Relaxed point defects in Hf2P2O9 (Cmce)

Each is one defect in a periodic cell, named by the atoms that it adds and removes. Nearby atoms may have rearranged, and its site needn't be the most stable one. Unless it was free, the lattice is the bulk crystal's, which may come from another functional.

O in place of one P atom (Hf16O73P15, charge -6, atomic moments summing to 0.9 μB), loosely relaxed in r2SCAN:
104
Lattice="6.6103 -8.6609 0 -6.6103 -8.6609 0 0 0 -11.8644" pbc="T T T"
O 0.004 -17.306 -11.859
O 3.326 -12.959 -11.842
O -0.016 -8.75 -11.771
Hf 0.001 -15.358 -11.275
Hf -3.284 -11.236 -11.111
Hf 3.288 -11.201 -11.094
Hf 0.071 -6.984 -11.1
O 1.179 -11.353 -10.888
O -1.177 -11.403 -10.809
O 2.147 -7.036 -10.765
O -1.171 -2.676 -10.787
O 1.152 -2.64 -10.794
O -2.037 -7.052 -10.734
O -4.366 -6.959 -10.68
O 4.58 -7.146 -10.577
O 3.248 -9.26 -10.393
O -3.29 -9.223 -10.38
O 0.021 -4.891 -10.355
O 0.107 -13.51 -10.151
P 3.308 -7.763 -10.066
P 0.006 -3.421 -10.078
P 0.037 -12.015 -10.036
P -3.221 -7.754 -10.037
O 0.201 -16.237 -9.22
O 3.279 -11.784 -9.086
O -3.304 -11.725 -9.109
O 0.051 -7.556 -9.039
O 0.083 -11.447 -8.658
O 3.175 -7.605 -8.556
O 0.012 -3.169 -8.583
O -3.164 -7.579 -8.532
P 0.091 -16.486 -7.764
P -3.314 -12.105 -7.656
P 3.342 -12.114 -7.619
P 0.046 -7.838 -7.558
O 3.153 -4.927 -7.507
O -3.186 -4.935 -7.389
O 0.104 -0.656 -7.435
O 0.043 -9.286 -7.19
O 0.009 -13.446 -7.138
O 5.459 -7.2 -7.094
O -2.114 -11.477 -6.887
O -4.44 -11.346 -6.876
O 4.501 -11.35 -6.899
O -5.367 -7.147 -6.946
O 2.18 -11.466 -6.804
O -1.111 -7.044 -6.836
O 1.193 -7.047 -6.816
Hf 3.356 -6.886 -6.652
Hf -3.269 -6.945 -6.605
Hf 0.035 -2.537 -6.615
Hf 0.027 -11.592 -6.509
O -3.239 -8.706 -5.857
O 3.343 -8.691 -5.889
O 0.057 -4.324 -5.848
Hf -0.057 -14.493 -5.515
O -2.114 -14.483 -5.316
Hf -3.242 -10.523 -5.114
Hf 3.32 -10.432 -5.133
Hf 0.101 -6.123 -5.104
O -4.459 -5.925 -4.952
O -1.15 -10.278 -4.874
O -2.124 -6.005 -4.903
O -1.12 -1.584 -4.922
O 1.197 -1.594 -4.895
O 0.072 -12.694 -4.823
O 1.24 -10.252 -4.833
O 2.258 -6.057 -4.845
O 0.036 -16.66 -4.477
O -3.102 -12.439 -4.523
O 3.411 -12.431 -4.423
O 0.017 -8.089 -4.408
P 0.026 -9.579 -4.159
P -3.285 -5.259 -4.166
P 0.035 -0.804 -4.178
P 3.407 -5.253 -4.001
O -3.303 -9.876 -3.172
O 3.384 -9.812 -3.18
O -0.107 -5.567 -3.157
O 4.419 -5.989 -3.054
O 0.004 -9.83 -2.676
O -3.303 -5.554 -2.7
O 2.482 -4.886 -2.722
O 0.012 -1.132 -2.699
P -3.287 -9.579 -1.694
P 3.316 -9.524 -1.698
P -0.017 -5.286 -1.662
O -0.25 -12.403 -1.353
O -3.213 -8.11 -1.436
O 3.26 -8.05 -1.421
O -0.012 -3.792 -1.394
Hf 3.417 -5.881 -1.207
O -4.48 -10.266 -0.969
O -2.156 -10.334 -0.959
O 2.164 -10.318 -1.022
O 4.483 -10.246 -0.953
O 1.254 -14.877 -0.898
O 1.138 -6.056 -0.948
O -1.171 -6.002 -0.917
Hf -0.004 -10.615 -0.776
Hf -3.477 -6.131 -0.681
Hf 0.009 -1.724 -0.69
O -1.303 -14.432 -0.603
O 3.157 -4.262 -0.048

Hf in place of one O atom (Hf17O71P16, charge +2), loosely relaxed in r2SCAN:
104
Lattice="6.6103 -8.6609 0 -6.6103 -8.6609 0 0 0 -11.8644" pbc="T T T"
O 3.235 -12.986 -11.834
Hf -3.278 -11.245 -11.094
Hf 3.291 -11.184 -11.07
Hf 0.036 -6.926 -11.134
Hf 0.025 -15.423 -11.034
O -1.15 -11.323 -10.908
O -2.143 -7.117 -10.889
O 2.184 -7.005 -10.895
O 4.519 -7.006 -10.903
O 1.185 -11.3 -10.845
O -4.453 -6.952 -10.764
O -1.156 -2.695 -10.821
O 1.15 -2.731 -10.827
O 0.032 -13.506 -10.409
O -3.423 -9.243 -10.403
O 3.364 -9.204 -10.429
O -0.035 -4.926 -10.389
P 0.011 -12.014 -10.132
P -3.311 -7.776 -10.074
P 3.346 -7.722 -10.146
P -0.01 -3.468 -10.065
O -3.301 -11.817 -9.16
O -0.005 -7.442 -9.169
O 0.034 -16.204 -9.144
O 3.347 -11.77 -9.117
O -0.023 -11.719 -8.671
O 3.336 -7.445 -8.67
O -3.242 -7.512 -8.598
O -0.012 -3.184 -8.593
P 0.014 -16.436 -7.655
P -3.306 -12.085 -7.674
P -0.02 -7.696 -7.687
P 3.314 -12.063 -7.637
O -0.034 -9.173 -7.399
O -3.323 -4.879 -7.359
O 3.3 -4.895 -7.388
O 0.003 -0.584 -7.338
O -2.147 -11.329 -6.953
O -1.159 -15.705 -6.934
O 1.171 -15.697 -6.915
O -4.472 -11.344 -6.937
O 2.148 -11.313 -6.925
O 4.477 -11.349 -6.861
O -1.172 -6.961 -6.934
O 1.152 -6.985 -6.95
Hf 0.008 -11.128 -6.718
Hf 3.278 -6.9 -6.69
Hf 0.004 -2.558 -6.652
Hf -3.313 -6.87 -6.637
O 0.004 -12.982 -6.178
O 3.284 -8.677 -5.937
O -3.294 -8.644 -5.873
O -0.01 -4.292 -5.837
Hf -0.065 -14.628 -5.297
Hf -3.269 -10.46 -5.233
Hf 3.284 -10.437 -5.161
Hf -0.02 -6.111 -5.181
O 4.415 -6.009 -5.012
O 2.074 -14.602 -4.858
O -1.158 -10.323 -4.949
O 1.164 -10.3 -4.936
O -2.185 -5.988 -4.897
O 2.104 -5.999 -4.923
O 1.183 -1.568 -4.914
O 5.455 -10.151 -4.836
O -3.334 -12.449 -4.503
O -0.024 -8.107 -4.461
O 3.31 -12.433 -4.369
O 0.144 -16.631 -4.156
P -0.007 -9.584 -4.195
P 3.285 -5.265 -4.221
P 0.054 -0.867 -4.151
P -3.333 -5.258 -4.124
O -0.398 -13.661 -3.51
O -3.296 -9.955 -3.227
O 3.312 -9.867 -3.201
O -0.014 -5.541 -3.214
O -0.008 -9.896 -2.721
O -3.334 -5.627 -2.651
O 3.334 -5.56 -2.741
O 0.154 -1.091 -2.621
P 0.146 -13.878 -2.07
Hf 0.761 -16.281 -1.942
P -3.401 -9.699 -1.763
P 3.34 -9.595 -1.727
P -0.004 -5.287 -1.741
O -3.826 -8.196 -1.578
O -0.053 -3.792 -1.456
O 0.127 -12.501 -1.388
O 3.391 -8.118 -1.448
O -0.929 -14.848 -1.17
O -4.484 -10.532 -1.018
O 2.177 -10.305 -0.979
O 4.517 -10.334 -0.993
O -2.169 -10.121 -0.956
O -1.15 -6.03 -0.986
O 1.193 -5.953 -1.001
Hf 0.036 -10.468 -0.784
Hf 3.351 -6.12 -0.794
Hf -3.308 -6.094 -0.613
Hf -0.014 -1.934 -0.648
O -6.496 -8.565 -0.256
O -3.173 -13.008 -0.03
O 0.071 -8.692 -0.016

Hf in place of one O atom (Hf17O71P16, charge +4), relaxed in r2SCAN:
104
Lattice="6.6103 -8.6609 0 -6.6103 -8.6609 0 0 0 -11.8644" pbc="T T T"
Hf 0.006 -15.591 -11.148
Hf -3.338 -11.236 -11.141
Hf 3.328 -11.221 -11.124
Hf 0.021 -6.782 -11.087
O -1.154 -11.373 -10.869
O 1.15 -11.328 -10.851
O 2.133 -7.008 -10.874
O 4.468 -7.039 -10.916
O -1.172 -2.687 -10.869
O 1.157 -2.671 -10.858
O -4.449 -7.067 -10.846
O -2.115 -7.007 -10.817
O 0.037 -13.578 -10.453
O -3.224 -9.254 -10.41
O 3.268 -9.228 -10.43
O 0.007 -4.87 -10.362
P 3.301 -7.75 -10.154
P 0.007 -12.122 -10.139
P -3.275 -7.786 -10.112
P -0.005 -3.384 -10.112
O -0.013 -16.15 -9.19
O -3.303 -11.787 -9.169
O 3.306 -11.79 -9.141
O -0.002 -7.463 -9.129
O 3.316 -7.457 -8.668
O -0.002 -11.881 -8.637
O -3.296 -7.513 -8.626
O -0.018 -3.095 -8.635
P -0.032 -16.408 -7.724
P 3.262 -12.079 -7.672
P -3.321 -12.049 -7.697
P -0.009 -7.705 -7.655
O -0.011 -9.206 -7.36
O -3.437 -4.885 -7.363
O 3.251 -4.865 -7.398
O -0.078 -0.541 -7.369
O -1.177 -15.618 -6.977
O 1.118 -15.666 -6.949
O -2.112 -11.389 -6.945
O 4.44 -11.403 -6.877
O -4.458 -11.289 -6.947
O 2.111 -11.297 -6.929
O -1.159 -7.002 -6.874
O 1.161 -7.027 -6.892
Hf -0.045 -11.115 -6.807
Hf -3.306 -6.889 -6.726
Hf 3.277 -6.806 -6.748
Hf 0.012 -2.53 -6.705
O -3.293 -8.635 -5.926
O 3.316 -8.593 -5.915
O 0.053 -4.292 -5.907
O 0.125 -12.761 -5.442
Hf -0.049 -14.928 -5.26
Hf 3.382 -10.333 -5.277
Hf -3.361 -10.41 -5.178
Hf 0.029 -6.03 -5.161
O -1.189 -10.229 -4.985
O 4.513 -5.92 -4.967
O -2.181 -5.76 -4.975
O 1.135 -10.329 -4.915
O -4.516 -6.155 -4.888
O 2.165 -5.947 -4.944
O -1.177 -1.647 -4.917
O 1.147 -1.577 -4.945
O -0.088 -16.738 -4.453
O -3.263 -12.401 -4.481
O 2.772 -12.52 -4.233
P -0.064 -9.557 -4.185
O 0.005 -8.092 -4.187
P 3.328 -5.219 -4.2
P -0.019 -0.916 -4.169
P -3.395 -5.396 -4.131
Hf 0.845 -12.161 -3.708
O 3.224 -9.974 -3.255
O 0.13 -14.061 -3.246
O -3.286 -9.846 -3.227
O -0.026 -5.527 -3.214
O 0.025 -10.35 -2.82
O -3.284 -5.666 -2.678
O 3.347 -5.524 -2.733
O -0.003 -1.171 -2.704
P 3.271 -9.613 -1.774
P -3.286 -9.592 -1.738
P 0.001 -5.236 -1.734
P 0.089 -13.811 -1.645
O 3.261 -8.133 -1.534
O 0.001 -3.758 -1.475
O -3.252 -8.128 -1.415
O 2.078 -10.357 -1.055
O 1.195 -14.696 -0.994
O -1.136 -14.545 -1.038
O -2.098 -10.351 -1.037
O -4.449 -10.328 -1.007
O 4.433 -10.334 -1.029
O -1.15 -5.951 -0.956
O 1.173 -5.957 -1.003
Hf 3.302 -6.117 -0.77
Hf -0.003 -1.8 -0.752
Hf -3.267 -6.155 -0.655
Hf -0.023 -10.346 -0.569
O -0.012 -8.587 -0.055
O 3.252 -12.99 -0.025
O 3.313 -4.353 -0.006
O -0.011 -0.022 -0.025

Hf in place of one O atom (Hf17O71P16, charge +6), loosely relaxed in r2SCAN:
104
Lattice="6.6103 -8.6609 0 -6.6103 -8.6609 0 0 0 -11.8644" pbc="T T T"
O 0.052 -8.642 -11.847
Hf -3.283 -11.204 -11.061
Hf 3.296 -11.187 -11.08
Hf -0.076 -15.454 -10.963
O 1.174 -11.414 -10.959
O -4.489 -6.867 -10.987
Hf 0.011 -6.906 -10.995
O -1.148 -11.361 -10.922
O -2.15 -7.086 -10.905
O -1.16 -2.642 -10.863
O 4.465 -7.103 -10.76
O 2.146 -7.012 -10.765
O 1.137 -2.624 -10.836
O -3.518 -9.175 -10.466
O -0.011 -4.874 -10.505
O 0.016 -13.569 -10.403
O 3.242 -9.264 -10.362
P -3.393 -7.712 -10.166
P 0.013 -12.053 -10.147
P -0.01 -3.423 -10.118
P 3.268 -7.814 -10.013
O 0.027 -16.375 -9.226
O -3.261 -11.881 -9.169
O 3.334 -11.828 -9.141
O 0.011 -7.351 -9.055
O 0.04 -11.769 -8.682
O -3.365 -7.394 -8.706
O -0.022 -3.217 -8.64
O 3.249 -7.561 -8.55
P 0.02 -16.527 -7.704
P -3.259 -12.138 -7.677
P 3.322 -12.081 -7.645
P 0.007 -7.681 -7.577
O 0.023 -9.169 -7.373
O -3.313 -4.895 -7.33
O 3.364 -4.946 -7.342
O 0.056 -0.638 -7.307
O 1.154 -15.672 -7.056
O -1.152 -15.745 -7.029
O -4.429 -11.398 -6.962
O -2.097 -11.359 -6.968
O 4.489 -11.38 -6.87
O 2.159 -11.337 -6.918
O -1.183 -6.994 -6.843
O 1.166 -6.975 -6.795
Hf 0.041 -11.122 -6.71
Hf -3.293 -6.875 -6.713
Hf 0.031 -2.667 -6.703
Hf 3.28 -6.946 -6.624
O 0.017 -12.919 -5.903
O -3.386 -8.638 -5.927
O 0.029 -4.391 -5.893
O 3.365 -8.694 -5.849
Hf 0.009 -14.724 -5.486
Hf -3.227 -10.437 -5.292
Hf 3.289 -10.476 -5.131
Hf -0.042 -6.114 -5.056
O -2.036 -14.648 -5.01
O -1.137 -10.257 -4.952
O -4.568 -6.034 -4.953
O 1.188 -10.28 -4.932
O 1.221 -1.794 -4.938
O -1.136 -1.635 -4.828
O -2.219 -6.033 -4.704
O 2.252 -5.999 -4.583
O -3.176 -12.404 -4.462
O 0.299 -16.796 -4.395
O 0.026 -8.074 -4.411
P 0.109 -1.027 -4.251
O 3.192 -12.506 -4.207
P 0.029 -9.559 -4.181
P 3.495 -5.2 -4.234
P -3.461 -5.333 -4.097
O -3.327 -9.916 -3.247
O 3.362 -9.833 -3.188
O 0.01 -5.38 -3.176
O -0.089 -14.598 -3.042
O 0.043 -9.853 -2.703
O 4.049 -5.339 -2.669
O 0.253 -1.029 -2.694
O -3.823 -5.856 -2.636
Hf -5.609 -7.661 -2.447
P -1.022 -13.751 -2.11
O -0.6 -12.358 -1.91
P -3.364 -9.672 -1.776
P 3.347 -9.5 -1.729
P 0.072 -5.178 -1.709
O -3.74 -8.138 -1.633
O 3.323 -8.001 -1.48
O 0.001 -3.686 -1.393
O -4.487 -10.43 -1.01
O 2.208 -10.251 -0.967
O 4.573 -10.135 -0.961
O -1.097 -5.941 -1
O 1.246 -5.895 -1.018
O -2.154 -10.081 -0.948
O -1.187 -14.569 -0.823
Hf 0.028 -10.375 -0.777
O 0.251 -16.797 -0.688
Hf -3.073 -6.044 -0.673
Hf 0.011 -1.852 -0.68
Hf 3.245 -6.151 -0.511
O 3.297 -12.947 -0.133
O -3.304 -12.96 -0.02

Hf in place of one O atom (Hf17O71P16, charge -2), loosely relaxed in r2SCAN:
104
Lattice="6.6103 -8.6609 0 -6.6103 -8.6609 0 0 0 -11.8644" pbc="T T T"
O 0.164 -8.682 -11.793
O -3.004 -4.304 -11.748
Hf 0.001 -15.395 -11.159
Hf -3.28 -11.252 -11.163
Hf -0.022 -6.897 -11.183
Hf 3.308 -11.215 -11.105
O -2.113 -7.154 -10.864
O 1.189 -2.757 -10.869
O 1.186 -11.452 -10.807
O -1.161 -11.276 -10.845
O -4.456 -6.955 -10.764
O 2.127 -6.936 -10.842
O -1.123 -2.545 -10.783
O 4.451 -6.978 -10.749
O -3.436 -9.26 -10.424
O 3.237 -9.184 -10.417
O -0.112 -4.875 -10.41
O -0.219 -13.521 -10.075
P -0.037 -12.031 -10.053
P -3.311 -7.785 -10.123
P 3.259 -7.711 -10.103
P -0.01 -3.414 -10.115
O 0.042 -16.267 -9.205
O -3.277 -11.796 -9.172
O 0.027 -7.416 -9.163
O 3.334 -11.724 -9.113
O -0.001 -11.555 -8.623
O -3.236 -7.551 -8.625
O 3.206 -7.499 -8.607
O 0.041 -3.158 -8.627
P 0.025 -16.459 -7.734
P -3.282 -12.067 -7.695
P 3.313 -12.053 -7.653
P 0.009 -7.673 -7.694
O 0.02 -9.137 -7.354
O -3.331 -4.877 -7.416
O 3.325 -4.883 -7.414
O 0.036 -0.599 -7.352
O -1.165 -15.749 -7.007
O 1.193 -15.721 -7.007
O -4.45 -11.342 -6.953
O -1.161 -6.956 -6.96
O 4.491 -11.362 -6.895
O -2.134 -11.319 -6.94
O 2.167 -11.309 -6.898
O 1.159 -6.942 -6.932
Hf 0.019 -11.121 -6.676
Hf -3.293 -6.887 -6.705
Hf 3.284 -6.886 -6.686
Hf 0.022 -2.56 -6.692
O 0.014 -12.93 -6.072
O -3.297 -8.656 -5.905
O 3.29 -8.659 -5.9
O 0.019 -4.312 -5.913
Hf -0.014 -14.707 -5.361
Hf -3.275 -10.455 -5.203
Hf 3.315 -10.44 -5.155
Hf 0 -6.09 -5.175
O 4.427 -5.98 -5.067
O -4.444 -5.969 -5
O -2.124 -5.956 -5.001
O -1.148 -10.287 -4.925
O 1.181 -10.28 -4.888
O 2.125 -5.968 -4.93
O 1.193 -1.723 -4.916
O -1.138 -1.588 -4.942
O -3.28 -12.441 -4.498
O 3.317 -12.436 -4.471
O -0.002 -8.079 -4.5
O 0.183 -16.791 -4.324
P 0.005 -9.546 -4.174
P -3.286 -5.264 -4.217
P 3.323 -5.262 -4.22
P 0.056 -0.978 -4.174
O -0.153 -14.35 -3.533
O -3.287 -9.898 -3.235
O 3.357 -9.901 -3.194
O -0.007 -5.491 -3.232
O -3.204 -5.616 -2.77
O 3.347 -5.566 -2.755
O -0.02 -9.775 -2.697
O 0.01 -1.264 -2.699
Hf 0.229 -15.697 -2.164
P -3.393 -9.587 -1.76
P 3.234 -9.597 -1.715
P -0.049 -5.254 -1.733
O -3.682 -8.12 -1.552
O 2.937 -8.148 -1.495
O -0.133 -3.775 -1.438
O 0.176 -12.305 -1.333
O -1.398 -15.46 -1.156
O -4.471 -10.478 -1.062
P 0.893 -13.76 -1.009
O 2.158 -10.461 -1.007
O -2.169 -10.141 -0.969
O -1.165 -6.078 -1.04
O 1.164 -5.908 -1.006
O 4.47 -10.153 -0.94
Hf -0.019 -10.472 -0.755
Hf 3.345 -6.19 -0.767
Hf -3.508 -6.032 -0.711
Hf 0.001 -1.778 -0.676
O -6.425 -8.615 -0.153
O -3.144 -13.02 -0.057

Hf in place of one O atom (Hf17O71P16, charge -4), loosely relaxed in r2SCAN:
104
Lattice="6.6103 -8.6609 0 -6.6103 -8.6609 0 0 0 -11.8644" pbc="T T T"
O -3.094 -13.108 -11.765
O -3.165 -4.284 -11.772
Hf -0.013 -15.368 -11.295
Hf -3.364 -11.267 -11.237
Hf -0.041 -6.952 -11.169
Hf 3.245 -11.217 -11.095
O -4.427 -6.91 -10.952
O -1.214 -11.227 -10.873
O 1.125 -11.422 -10.845
O 2.146 -6.957 -10.848
O 1.142 -2.841 -10.801
O -1.16 -2.599 -10.776
O -2.043 -7.299 -10.704
O 4.483 -7.157 -10.736
O -3.63 -9.254 -10.406
O -0.251 -13.513 -10.332
O 3.113 -9.229 -10.294
O -0.191 -4.928 -10.331
P -3.38 -7.782 -10.167
P -0.093 -12.031 -10.129
P 3.232 -7.748 -10.064
P -0.067 -3.46 -10.047
O 0.122 -16.036 -9.176
O -3.248 -11.804 -9.189
O 0.164 -7.48 -9.161
O 3.351 -11.764 -9.109
O -3.457 -7.465 -8.665
O -0.044 -11.718 -8.648
O 3.204 -7.45 -8.58
O -0.029 -3.158 -8.574
P 0.025 -16.319 -7.706
P -3.281 -12.042 -7.716
P 0.054 -7.709 -7.692
P 3.331 -12.018 -7.634
O 0.055 -9.18 -7.363
O 3.292 -4.854 -7.383
O -3.314 -4.838 -7.352
O 0.03 -0.491 -7.423
O -1.185 -15.629 -7.01
O -4.435 -11.284 -7.005
O -2.107 -11.344 -6.954
O -1.154 -6.983 -7.039
O 1.156 -15.63 -6.853
O 2.175 -11.256 -6.937
O 4.506 -11.296 -6.893
O 1.176 -6.962 -6.895
Hf 0.054 -11.177 -6.679
Hf -3.321 -6.875 -6.734
Hf 3.355 -6.828 -6.661
Hf 0.041 -2.451 -6.612
O 0.063 -12.925 -5.902
O -3.257 -8.624 -5.929
O 3.332 -8.592 -5.87
O 0.062 -4.272 -5.901
Hf -3.255 -10.439 -5.207
Hf 0.029 -6.065 -5.205
Hf 3.475 -10.361 -5.125
O -2.083 -5.909 -5.085
Hf 0.041 -14.654 -4.981
O -1.088 -10.288 -5.01
O 1.241 -1.701 -4.999
O 1.245 -10.247 -4.889
O 2.165 -5.977 -4.899
O 4.493 -5.901 -4.918
O -1.008 -1.516 -4.926
O -4.39 -5.989 -4.841
O 3.321 -12.384 -4.629
O -3.332 -12.421 -4.504
O 0.002 -8.068 -4.533
O -0.249 -16.589 -4.29
P -3.186 -5.18 -4.258
P 0.035 -9.541 -4.226
P 3.315 -5.221 -4.161
P 0.271 -0.794 -4.027
O -3.118 -10.026 -3.272
O 3.383 -9.94 -3.154
O -0.013 -5.583 -3.212
O 0.146 -14.128 -3.111
O -2.9 -5.335 -2.811
O -0.067 -9.785 -2.747
O 3.309 -5.49 -2.689
O -0.343 -1.291 -2.603
Hf -5.608 -8.022 -2.132
P -3.748 -9.65 -1.894
O -3.519 -7.889 -1.771
P 3.215 -9.619 -1.684
P -0.111 -5.348 -1.712
P 0.841 -13.81 -1.596
O 3.046 -8.141 -1.49
O 0.001 -12.385 -1.433
O -0.275 -3.862 -1.447
O -4.542 -11 -1.108
O -1.23 -15.196 -1.029
O 2.064 -10.425 -1.037
O -1.227 -6.14 -0.989
O 1.114 -5.929 -0.96
O -2.428 -10.068 -0.936
Hf -3.643 -5.939 -0.943
Hf -0.174 -10.491 -0.833
O 4.387 -10.194 -0.826
Hf 3.464 -6.198 -0.733
Hf -0.011 -1.96 -0.716
O -6.295 -8.657 -0.262
O 0.116 -8.72 -0.009

Hf in place of one O atom (Hf17O71P16, charge +3, atomic moments summing to 0.7 μB), loosely relaxed in r2SCAN:
104
Lattice="6.6103 -8.6609 0 -6.6103 -8.6609 0 0 0 -11.8644" pbc="T T T"
Hf 0.014 -15.567 -11.166
Hf -3.333 -11.222 -11.129
Hf 3.328 -11.22 -11.125
Hf 0.027 -6.782 -11.085
O -1.15 -11.38 -10.866
O -4.443 -7.051 -10.857
O 2.138 -7.003 -10.873
O 4.473 -7.025 -10.909
O -1.169 -2.688 -10.87
O 1.152 -11.318 -10.845
O -2.111 -6.998 -10.824
O 1.16 -2.656 -10.849
O 0.067 -13.571 -10.422
O -3.228 -9.237 -10.405
O 3.279 -9.222 -10.441
O 0.022 -4.865 -10.364
P 3.307 -7.745 -10.154
P 0.015 -12.113 -10.122
P -3.274 -7.764 -10.111
P -0.001 -3.379 -10.11
O -0.002 -16.148 -9.196
O -3.298 -11.784 -9.162
O 3.31 -11.78 -9.144
O -0.006 -7.472 -9.127
O 3.314 -7.464 -8.669
O -0.005 -11.863 -8.625
O -3.294 -7.491 -8.626
O -0.021 -3.095 -8.633
P -0.025 -16.404 -7.728
P -3.323 -12.063 -7.69
P 3.262 -12.078 -7.675
P -0.016 -7.729 -7.651
O -0.019 -9.226 -7.359
O -3.436 -4.888 -7.385
O 3.235 -4.88 -7.407
O -0.064 -0.542 -7.376
O 1.125 -15.664 -6.952
O -1.177 -15.624 -6.99
O -2.119 -11.405 -6.931
O 4.439 -11.408 -6.879
O -4.461 -11.297 -6.946
O 2.111 -11.299 -6.938
O -1.169 -7.019 -6.876
O 1.152 -7.042 -6.891
Hf -0.034 -11.152 -6.756
Hf -3.319 -6.882 -6.702
Hf 3.274 -6.835 -6.735
Hf 0.006 -2.531 -6.695
O -3.307 -8.644 -5.927
O 3.32 -8.625 -5.928
O 0.049 -4.304 -5.923
O 0.129 -12.806 -5.483
Hf -0.057 -14.896 -5.254
Hf 3.36 -10.372 -5.254
Hf -3.352 -10.42 -5.183
Hf 0.003 -6.044 -5.165
O -1.184 -10.237 -4.978
O 4.471 -5.945 -5.007
O -2.192 -5.758 -4.996
O 1.156 -10.3 -4.904
O -4.519 -6.139 -4.86
O 2.138 -5.959 -4.934
O -1.178 -1.669 -4.913
O 1.147 -1.6 -4.939
O -0.086 -16.755 -4.481
O -3.277 -12.416 -4.48
O 2.805 -12.483 -4.299
P -0.051 -9.561 -4.182
O -0.015 -8.088 -4.209
P 3.314 -5.237 -4.209
P -0.022 -0.92 -4.176
P -3.398 -5.335 -4.139
Hf 0.774 -12.174 -3.622
O -0.055 -14.159 -3.277
O -3.281 -9.862 -3.223
O 3.25 -9.94 -3.244
O -0.026 -5.516 -3.215
O 0.016 -10.28 -2.784
O -3.224 -5.628 -2.69
O 3.361 -5.545 -2.741
O -0.004 -1.171 -2.706
P 3.281 -9.602 -1.763
P 0.12 -13.825 -1.719
P -3.283 -9.591 -1.738
P 0.014 -5.234 -1.734
O 3.276 -8.125 -1.505
O 0.017 -3.755 -1.466
O -3.241 -8.124 -1.432
O 1.202 -14.738 -1.035
O -1.106 -14.505 -0.984
O -4.45 -10.315 -1.002
O -2.103 -10.346 -1.02
O 2.087 -10.347 -1.048
O 4.439 -10.333 -1.02
O 1.188 -5.957 -1.009
O -1.135 -5.947 -0.951
Hf 3.336 -6.102 -0.77
Hf -0.001 -1.789 -0.752
Hf -3.267 -6.144 -0.689
Hf -0.021 -10.346 -0.575
O 3.254 -12.993 -0.012
O 6.595 -8.676 -0.02
O -0.011 -8.588 -0.046
O 3.296 -4.335 -0.006

Hf in place of one O atom (Hf17O71P16, charge +1, atomic moments summing to 0.8 μB), loosely relaxed in r2SCAN:
104
Lattice="6.6103 -8.6609 0 -6.6103 -8.6609 0 0 0 -11.8644" pbc="T T T"
O -3.247 -13.012 -11.858
O 3.243 -12.972 -11.847
Hf 0.018 -6.936 -11.155
Hf -0.015 -15.426 -11.088
Hf -3.278 -11.247 -11.091
Hf 3.3 -11.198 -11.082
O -1.147 -11.345 -10.879
O -2.141 -7.108 -10.873
O 2.157 -7.007 -10.887
O 4.49 -7.041 -10.909
O 1.187 -11.311 -10.836
O -4.463 -6.952 -10.782
O -1.153 -2.683 -10.823
O 1.154 -2.728 -10.837
O 0.04 -13.52 -10.372
O -3.417 -9.238 -10.415
O 3.314 -9.217 -10.413
O -0.041 -4.922 -10.39
P 0.02 -12.031 -10.112
P -3.324 -7.768 -10.088
P 3.315 -7.734 -10.147
P -0.007 -3.461 -10.075
O 0.031 -16.198 -9.152
O -0.014 -7.456 -9.177
O -3.3 -11.799 -9.148
O 3.349 -11.775 -9.118
O 3.32 -7.445 -8.671
O -0.002 -11.722 -8.649
O -3.266 -7.513 -8.605
O 0.002 -3.172 -8.601
P 0.009 -16.422 -7.668
P -3.304 -12.075 -7.668
P -0.025 -7.701 -7.697
P 3.318 -12.057 -7.639
O -0.032 -9.176 -7.393
O -3.32 -4.872 -7.354
O 3.299 -4.886 -7.389
O 0 -0.572 -7.341
O 1.145 -6.982 -6.963
O -1.167 -15.696 -6.937
O 1.165 -15.689 -6.914
O -4.467 -11.332 -6.932
O -2.141 -11.328 -6.944
O 2.155 -11.306 -6.923
O 4.483 -11.339 -6.872
O -1.18 -6.966 -6.946
Hf 0.019 -11.137 -6.701
Hf -3.328 -6.868 -6.652
Hf 3.276 -6.893 -6.7
Hf 0.009 -2.536 -6.655
O 0.005 -12.979 -6.13
O 3.279 -8.667 -5.94
O -3.286 -8.637 -5.878
O -0.013 -4.285 -5.854
Hf -0.079 -14.642 -5.258
Hf -3.268 -10.449 -5.228
Hf 3.302 -10.427 -5.163
Hf -0.03 -6.102 -5.197
O 4.398 -6.007 -5.011
O -1.148 -10.315 -4.944
O 1.175 -10.292 -4.928
O -5.419 -10.216 -4.919
O 5.468 -10.154 -4.861
O -2.187 -5.977 -4.921
O 2.091 -5.986 -4.949
O -4.537 -5.943 -4.855
O -3.34 -12.443 -4.52
O -0.017 -8.099 -4.462
O 3.306 -12.423 -4.413
O 0.12 -16.637 -4.16
P 0.003 -9.576 -4.188
P 3.265 -5.258 -4.229
P -3.33 -5.244 -4.141
P 0.056 -0.863 -4.14
O -0.417 -13.703 -3.479
O -3.263 -9.957 -3.229
O 3.338 -9.871 -3.201
O -0.013 -5.533 -3.232
O 3.28 -5.544 -2.751
O 0.001 -9.884 -2.715
O -3.306 -5.581 -2.671
O 0.139 -1.157 -2.637
P 0.068 -13.926 -2.002
Hf -5.657 -7.605 -1.897
P -3.333 -9.727 -1.757
P -0.011 -5.295 -1.752
P 3.337 -9.589 -1.726
O -3.611 -8.219 -1.512
O 3.341 -8.113 -1.455
O -0.065 -3.804 -1.454
O 0.15 -12.5 -1.397
O -1.11 -14.694 -1.105
O -4.46 -10.514 -1.029
O -2.127 -10.258 -0.972
O 2.181 -10.323 -0.991
O 4.518 -10.302 -0.978
O -1.149 -6.06 -1.015
O 1.179 -5.966 -1.012
Hf 0.05 -10.505 -0.776
Hf 3.35 -6.111 -0.794
Hf -0.006 -1.913 -0.671
Hf -3.305 -6.101 -0.63
O -6.45 -8.593 -0.233
O 0.052 -8.712 -0.012
